Relaxed crystal structures

Li4Ba3As4 (Immm), relaxed in HSE06:
{"group": "Immm", "cell": {"a": 4.704, "b": 7.196, "c": 15.695}, "sites": [["Li", "8l", 0, 0.3053, 0.3218], ["Ba", "2a", 0, 0, 0], ["Ba", "4j", 0.5, 0, 0.3687], ["As", "4h", 0, 0.1721, 0.5], ["As", "4i", 0, 0, 0.2127]]}

LiBaAs (P63/mmc), relaxed in HSE06:
{"group": "P6_3/mmc", "cell": {"a": 4.621, "c": 8.816}, "sites": [["Ba", "2a", 0, 0, 0], ["Li", "2d", "1/3", "2/3", 0.75], ["As", "2c", "1/3", "2/3", 0.25]]}

BaAgAs (P63/mmc), relaxed in HSE06:
{"group": "P6_3/mmc", "cell": {"a": 4.64, "c": 8.991}, "sites": [["Ba", "2a", 0, 0, 0], ["Ag", "2d", "1/3", "2/3", 0.75], ["As", "2c", "1/3", "2/3", 0.25]]}

Na2BaAs2 (I4/mmm), relaxed in HSE06:
{"group": "I4/mmm", "cell": {"a": 4.691, "c": 12.302}, "sites": [["Ba", "2a", 0, 0, 0], ["Na", "4d", 0, 0.5, 0.25], ["As", "4e", 0, 0, 0.3985]]}

NaBaAs (P63/mmc), relaxed in HSE06:
{"group": "P6_3/mmc", "cell": {"a": 4.973, "c": 8.488}, "sites": [["Ba", "2a", 0, 0, 0], ["Na", "2d", "1/3", "2/3", 0.75], ["As", "2c", "1/3", "2/3", 0.25]]}

K2BaAs2 (I4/mmm), relaxed in HSE06:
{"group": "I4/mmm", "cell": {"a": 4.829, "c": 14.062}, "sites": [["Ba", "2a", 0, 0, 0], ["K", "4d", 0, 0.5, 0.25], ["As", "4e", 0, 0, 0.4117]]}

BaCd2As2 (I4/mmm), relaxed in HSE06:
{"group": "I4/mmm", "cell": {"a": 4.362, "c": 13.985}, "sites": [["Ba", "2a", 0, 0, 0], ["Cd", "4d", 0, 0.5, 0.25], ["As", "4e", 0, 0, 0.3741]]}

BaAgAs (P-6m2), relaxed in HSE06:
{"group": "P-6m2", "cell": {"a": 4.595, "c": 4.607}, "sites": [["Ba", "1a", 0, 0, 0], ["Ag", "1f", "2/3", "1/3", 0.5], ["As", "1d", "1/3", "2/3", 0.5]]}

BaAg2As2 (I4/mmm), relaxed in HSE06:
{"group": "I4/mmm", "cell": {"a": 4.614, "c": 11.084}, "sites": [["Ba", "2a", 0, 0, 0], ["Ag", "4d", 0, 0.5, 0.25], ["As", "4e", 0, 0, 0.3848]]}
